Relaxed structures from a DFT study of the etch step (*C)2SiH2 + H(g) → (*C)SiH3 + *C• (H• breaking the Si-C back bond, from the Si side; once the site has reacted with 1 H2) on 4H-SiC(0001), with one H on each top Si atom

They can include metastable forms, forms that only their symmetry keeps from distorting, and reference structures, such as a clean host or a free molecule. Many lattices were held, and may come from another functional. Learned potentials proposed many of the starting structures, and made any amorphous part.

A slab (48 C, 27 H and 48 Si atoms, net moment 1 μB), relaxed in r2SCAN+rVV10 with the first 36 atoms held:
123
Lattice="10.6518 0 0 -5.3259 9.2248 0 0 0 25" pbc="T T F"
H 0 0 6
H 5.326 0 6
H 2.663 1.537 6
H 7.989 1.537 6
H 0 3.075 6
H 5.326 3.075 6
H -2.663 4.612 6
H 2.663 4.612 6
H 0 6.15 6
H 5.326 6.15 6
H -2.663 7.687 6
H 2.663 7.687 6
C 0 0 7.098
C 5.326 0 7.098
C 2.663 1.537 7.098
C 7.989 1.537 7.098
C 0 3.075 7.098
C 5.326 3.075 7.098
C -2.663 4.612 7.098
C 2.663 4.612 7.098
C 0 6.15 7.098
C 5.326 6.15 7.098
C -2.663 7.687 7.098
C 2.663 7.687 7.098
Si 3.551 0 7.729
Si 8.877 0 7.729
Si 0.888 1.537 7.729
Si 6.214 1.537 7.729
Si -1.775 3.075 7.729
Si 3.551 3.075 7.729
Si 0.888 4.612 7.729
Si 6.213 4.612 7.729
Si -1.775 6.15 7.729
Si 3.551 6.15 7.729
Si -4.438 7.687 7.729
Si 0.888 7.687 7.729
C 8.873 0.009 9.619
C 0.89 1.533 9.603
C 6.21 1.54 9.621
C -1.778 3.078 9.621
C 3.553 3.074 9.62
C 0.89 4.613 9.61
C 6.215 4.613 9.626
C -1.778 6.148 9.621
C 3.553 6.151 9.62
C 0.89 7.693 9.603
C 6.21 7.686 9.621
C -1.779 9.217 9.619
Si -0.002 0.004 10.241
Si 2.661 1.533 10.238
Si 0.006 3.066 10.226
Si 2.664 4.613 10.245
Si 0.006 6.159 10.226
Si 2.661 7.693 10.239
Si -0.002 9.222 10.241
Si 7.981 1.547 10.258
Si 5.328 3.077 10.26
Si 7.987 4.613 10.267
Si 5.328 6.148 10.261
Si -2.671 7.679 10.258
C -0.005 0.008 12.121
C 2.658 1.528 12.115
C 0.015 3.058 12.091
C 2.661 4.613 12.129
C 0.015 6.168 12.091
C 2.658 7.698 12.115
C -0.005 9.218 12.119
C 7.975 1.555 12.154
C 5.328 3.079 12.152
C -2.647 4.614 12.173
C 5.328 6.147 12.154
C -2.677 7.673 12.154
Si 4.428 1.525 12.745
Si -0.828 4.613 12.693
Si 1.78 6.16 12.75
Si 4.427 7.701 12.747
Si 7.091 0.007 12.765
Si 9.757 1.545 12.76
Si 1.78 3.066 12.75
Si 7.098 3.095 12.83
Si 4.428 4.613 12.784
Si 7.097 6.133 12.832
Si -0.895 7.682 12.758
Si -3.561 9.22 12.766
C -0.685 4.612 14.536
C 4.391 1.494 14.613
C 1.785 3.056 14.642
C 1.785 6.17 14.642
C 4.39 7.733 14.616
C 7.07 0.014 14.657
C 9.739 1.555 14.655
H -1.743 4.615 14.732
C 4.407 4.612 14.686
C -0.913 7.671 14.652
C -3.582 9.213 14.658
C 7.027 3.068 14.756
C 7.026 6.159 14.761
Si 10.621 0.009 15.265
Si 2.642 1.515 15.26
Si 7.967 1.542 15.305
Si 5.215 3.009 15.295
Si 0.025 3.06 15.256
Si 2.631 4.613 15.272
Si 0.024 6.165 15.252
Si 5.213 6.216 15.299
Si -2.683 7.686 15.303
Si 2.641 7.713 15.261
Si -0.032 9.217 15.261
Si 7.356 4.612 15.797
H 2.663 1.526 16.75
H 0.003 3.101 16.744
H -2.128 4.61 16.71
H -0.005 6.125 16.741
H 5.282 0.008 16.751
H 8.006 1.49 16.794
H 5.077 2.861 16.767
H 2.591 4.613 16.76
H 6.256 4.604 16.797
H 5.07 6.354 16.773
H -2.636 7.74 16.794
H 2.656 7.706 16.75
H 5.284 9.217 16.756
H -3.654 6.44 18.3

A slab (48 C, 27 H and 48 Si atoms, net moment 1 μB), relaxed in r2SCAN+rVV10 with the first 36 atoms held:
123
Lattice="10.6518 0 0 -5.3259 9.2248 0 0 0 25" pbc="T T F"
H 0 0 6
H 5.326 0 6
H 2.663 1.537 6
H 7.989 1.537 6
H 0 3.075 6
H 5.326 3.075 6
H -2.663 4.612 6
H 2.663 4.612 6
H 0 6.15 6
H 5.326 6.15 6
H -2.663 7.687 6
H 2.663 7.687 6
C 0 0 7.098
C 5.326 0 7.098
C 2.663 1.537 7.098
C 7.989 1.537 7.098
C 0 3.075 7.098
C 5.326 3.075 7.098
C -2.663 4.612 7.098
C 2.663 4.612 7.098
C 0 6.15 7.098
C 5.326 6.15 7.098
C -2.663 7.687 7.098
C 2.663 7.687 7.098
Si 3.551 0 7.729
Si 8.877 0 7.729
Si 0.888 1.537 7.729
Si 6.214 1.537 7.729
Si -1.775 3.075 7.729
Si 3.551 3.075 7.729
Si 0.888 4.612 7.729
Si 6.213 4.612 7.729
Si -1.775 6.15 7.729
Si 3.551 6.15 7.729
Si -4.438 7.687 7.729
Si 0.888 7.687 7.729
C 8.873 0.008 9.619
C 0.891 1.533 9.604
C 6.211 1.539 9.621
C -1.777 3.077 9.621
C 3.554 3.074 9.619
C 0.89 4.612 9.611
C 6.217 4.612 9.626
C -1.777 6.147 9.621
C 3.554 6.151 9.619
C 0.891 7.692 9.604
C 6.211 7.685 9.621
C -1.778 9.217 9.619
Si -0.002 0.003 10.241
Si 2.662 1.533 10.238
Si 0.006 3.066 10.228
Si 2.665 4.612 10.245
Si 0.006 6.158 10.228
Si 2.662 7.691 10.238
Si -0.001 9.221 10.241
Si 7.982 1.546 10.258
Si 5.329 3.077 10.259
Si -2.662 4.612 10.266
Si 5.329 6.147 10.259
Si -2.669 7.678 10.258
C -0.005 0.007 12.121
C 2.661 1.528 12.114
C 0.016 3.058 12.096
C 5.328 3.079 12.15
C 2.663 4.612 12.128
C 0.016 6.166 12.096
C 2.661 7.696 12.115
C -0.004 9.217 12.121
C 7.976 1.553 12.152
C -2.643 4.612 12.172
C 5.329 6.145 12.151
C -2.676 7.671 12.152
Si 4.431 1.526 12.747
Si 1.782 3.065 12.749
Si -0.826 4.612 12.701
Si 1.782 6.159 12.75
Si 4.431 7.698 12.747
Si 7.093 0.004 12.762
Si 9.757 1.543 12.762
Si 7.098 3.095 12.828
Si 4.43 4.612 12.783
Si 7.099 6.128 12.828
Si -0.895 7.681 12.762
Si -3.559 9.22 12.762
C 4.399 1.497 14.619
C 1.788 3.057 14.64
C -0.69 4.612 14.553
C 1.787 6.166 14.641
C 4.4 7.725 14.619
C -3.58 9.217 14.649
C 7.073 0.007 14.65
C 9.738 1.553 14.659
C 7.027 3.068 14.747
H -1.76 4.612 14.709
C 4.409 4.611 14.685
C 7.027 6.154 14.748
C -0.914 7.67 14.659
Si 10.625 0.007 15.262
Si 2.646 1.515 15.258
Si 7.962 1.538 15.302
Si 5.226 3.021 15.296
Si 0.028 3.055 15.261
Si 2.633 4.611 15.272
Si 0.027 6.169 15.261
Si 5.226 6.201 15.297
Si -2.691 7.687 15.301
Si 2.646 7.708 15.258
Si -0.026 9.216 15.262
Si 7.445 4.61 15.873
H 2.659 1.519 16.748
H -2.13 3.775 16.696
H -2.148 5.488 16.692
H 2.66 7.703 16.748
H 5.296 0.01 16.752
H 7.988 1.452 16.789
H 5.091 2.892 16.769
H 0.042 3.085 16.75
H 2.594 4.611 16.761
H 0.039 6.139 16.751
H 5.09 6.332 16.77
H -2.666 7.774 16.788
H 5.296 9.214 16.752
H 6.361 4.616 16.881

A slab (48 C, 27 H and 48 Si atoms, net moment 1 μB), relaxed in r2SCAN+rVV10 with the first 36 atoms held:
123
Lattice="10.6518 0 0 -5.3259 9.2248 0 0 0 25" pbc="T T F"
H 0 0 6
H 5.326 0 6
H 2.663 1.537 6
H 7.989 1.537 6
H 0 3.075 6
H 5.326 3.075 6
H -2.663 4.612 6
H 2.663 4.612 6
H 0 6.15 6
H 5.326 6.15 6
H -2.663 7.687 6
H 2.663 7.687 6
C 0 0 7.098
C 5.326 0 7.098
C 2.663 1.537 7.098
C 7.989 1.537 7.098
C 0 3.075 7.098
C 5.326 3.075 7.098
C -2.663 4.612 7.098
C 2.663 4.612 7.098
C 0 6.15 7.098
C 5.326 6.15 7.098
C -2.663 7.687 7.098
C 2.663 7.687 7.098
Si 3.551 0 7.729
Si 8.877 0 7.729
Si 0.888 1.537 7.729
Si 6.214 1.537 7.729
Si -1.775 3.075 7.729
Si 3.551 3.075 7.729
Si 0.888 4.612 7.729
Si 6.213 4.612 7.729
Si -1.775 6.15 7.729
Si 3.551 6.15 7.729
Si -4.438 7.687 7.729
Si 0.888 7.687 7.729
C 8.871 0.01 9.626
C 0.888 1.535 9.61
C 6.215 1.538 9.624
C 3.561 3.074 9.623
C 8.873 3.076 9.626
C 0.888 4.608 9.613
C 6.217 4.611 9.625
C -1.778 6.144 9.622
C 3.548 6.151 9.608
C 0.888 7.686 9.608
C 6.21 7.688 9.614
C -1.774 9.223 9.606
Si 10.648 0.001 10.246
Si 2.664 1.535 10.234
Si 0.001 3.068 10.241
Si 2.665 4.612 10.237
Si 0.002 6.149 10.236
Si 5.32 6.149 10.238
Si -2.663 7.689 10.235
Si 2.662 7.688 10.238
Si -0.001 9.22 10.237
Si 7.981 1.55 10.274
Si 5.34 3.074 10.269
Si 7.987 4.607 10.272
C 10.646 0 12.13
C 2.663 1.53 12.106
C 0.003 3.063 12.117
C 2.663 4.611 12.114
C 5.315 6.145 12.112
C 0.008 6.151 12.109
C -2.661 7.692 12.107
C 2.662 7.687 12.116
C -0.002 9.215 12.113
C 7.975 1.559 12.183
C 5.348 3.073 12.174
C -2.655 4.613 12.187
Si 4.432 1.521 12.745
Si 1.782 3.067 12.737
Si 1.778 6.148 12.748
Si 7.091 6.166 12.746
Si -0.892 7.678 12.749
Si 9.761 1.535 12.78
Si -0.854 4.611 12.751
Si 4.433 4.61 12.76
Si 4.433 7.683 12.756
Si -3.555 9.222 12.75
Si 1.766 9.215 12.754
Si 7.112 3.107 12.904
C 1.754 0.001 14.64
C 4.395 1.482 14.613
C 1.785 3.057 14.612
C -0.766 4.606 14.621
C 4.415 4.594 14.645
C 1.778 6.137 14.637
C 6.964 6.349 14.574
C -0.9 7.664 14.645
C 1.745 9.174 14.629
C 9.746 1.524 14.68
C 4.407 7.683 14.65
C 7.033 3.013 14.909
H -1.82 4.684 14.887
Si 2.642 1.521 15.248
Si 7.969 1.422 15.307
Si 0.036 3.046 15.274
Si 5.194 3.011 15.289
Si 2.641 4.595 15.252
Si 5.279 6.135 15.275
Si 0.021 6.154 15.267
Si -2.665 7.703 15.276
Si 2.643 7.66 15.263
Si -0.022 9.202 15.252
Si 5.316 9.202 15.273
Si 7.636 3.875 16.537
H -2.939 5.347 16.595
H 5.311 0.003 16.743
H 2.649 1.53 16.737
H 0.224 3.018 16.748
H 4.91 2.98 16.744
H 2.625 4.59 16.741
H 7.999 1.232 16.785
H 5.281 6.134 16.764
H 0.02 6.164 16.758
H -2.665 7.719 16.765
H 2.633 7.666 16.753
H 5.336 9.184 16.763
H -1.679 3.383 16.91
H 6.752 3.438 17.636

A slab (48 C, 27 H and 48 Si atoms, net moment 1 μB), relaxed in r2SCAN+rVV10 with the first 36 atoms held:
123
Lattice="10.6518 0 0 -5.3259 9.2248 0 0 0 25" pbc="T T F"
H 0 0 6
H 5.326 0 6
H 2.663 1.537 6
H 7.989 1.537 6
H 0 3.075 6
H 5.326 3.075 6
H -2.663 4.612 6
H 2.663 4.612 6
H 0 6.15 6
H 5.326 6.15 6
H -2.663 7.687 6
H 2.663 7.687 6
C 0 0 7.098
C 5.326 0 7.098
C 2.663 1.537 7.098
C 7.989 1.537 7.098
C 0 3.075 7.098
C 5.326 3.075 7.098
C -2.663 4.612 7.098
C 2.663 4.612 7.098
C 0 6.15 7.098
C 5.326 6.15 7.098
C -2.663 7.687 7.098
C 2.663 7.687 7.098
Si 3.551 0 7.729
Si 8.877 0 7.729
Si 0.888 1.537 7.729
Si 6.214 1.537 7.729
Si -1.775 3.075 7.729
Si 3.551 3.075 7.729
Si 0.888 4.612 7.729
Si 6.213 4.612 7.729
Si -1.775 6.15 7.729
Si 3.551 6.15 7.729
Si -4.438 7.687 7.729
Si 0.888 7.687 7.729
C 8.873 0.008 9.619
C 0.89 1.532 9.603
C 6.21 1.539 9.621
C -1.777 3.077 9.622
C 3.553 3.074 9.62
C 0.89 4.612 9.611
C 6.216 4.612 9.626
C -1.777 6.147 9.621
C 3.553 6.151 9.62
C 0.89 7.692 9.603
C 6.21 7.685 9.621
C -1.779 9.217 9.619
Si -0.001 0.003 10.241
Si 2.661 1.532 10.238
Si 0.006 3.066 10.226
Si 2.664 4.612 10.246
Si 0.006 6.158 10.226
Si 2.661 7.692 10.239
Si -0.001 9.221 10.241
Si 7.982 1.546 10.258
Si 5.329 3.077 10.26
Si 7.988 4.612 10.267
Si 5.329 6.147 10.261
Si -2.67 7.678 10.258
C -0.004 0.007 12.121
C 2.659 1.527 12.116
C 0.015 3.057 12.092
C 2.662 4.612 12.13
C 0.016 6.167 12.092
C 2.659 7.697 12.116
C -0.004 9.217 12.12
C 7.976 1.553 12.154
C 5.329 3.078 12.153
C -2.647 4.612 12.174
C 5.328 6.146 12.153
C -2.676 7.671 12.154
Si 4.428 1.524 12.745
Si -0.828 4.612 12.694
Si 4.429 7.7 12.746
Si 7.092 0.006 12.764
Si 9.758 1.544 12.76
Si 1.78 3.065 12.75
Si 7.098 3.094 12.831
Si 4.429 4.612 12.784
Si 7.098 6.13 12.831
Si 1.781 6.159 12.751
Si -0.894 7.68 12.758
Si -3.56 9.219 12.764
C -0.682 4.612 14.537
C 4.392 1.491 14.614
C 1.787 3.056 14.644
C 1.788 6.169 14.645
C 4.392 7.732 14.615
C 7.072 0.013 14.657
C 9.74 1.555 14.655
H -1.738 4.618 14.738
C 4.409 4.612 14.686
C -0.91 7.669 14.653
C -3.581 9.213 14.657
C 7.028 3.067 14.757
C 7.028 6.156 14.759
Si 10.621 0.008 15.263
Si 2.644 1.514 15.259
Si 7.968 1.541 15.304
Si 5.216 3.008 15.295
Si 0.026 3.06 15.256
Si 2.633 4.612 15.273
Si 0.027 6.164 15.254
Si 5.215 6.215 15.299
Si -2.683 7.684 15.297
Si 2.644 7.713 15.26
Si -0.03 9.216 15.261
Si 7.355 4.611 15.799
H 2.663 1.523 16.75
H 0.001 3.104 16.745
H -2.127 4.601 16.709
H -0.001 6.123 16.742
H 5.284 0.004 16.751
H 8.009 1.488 16.793
H 5.074 2.863 16.766
H 2.594 4.611 16.762
H 6.256 4.609 16.8
H 5.074 6.357 16.771
H -2.649 7.721 16.798
H 2.661 7.707 16.75
H 5.286 9.216 16.753
H -3.21 6.685 18.265
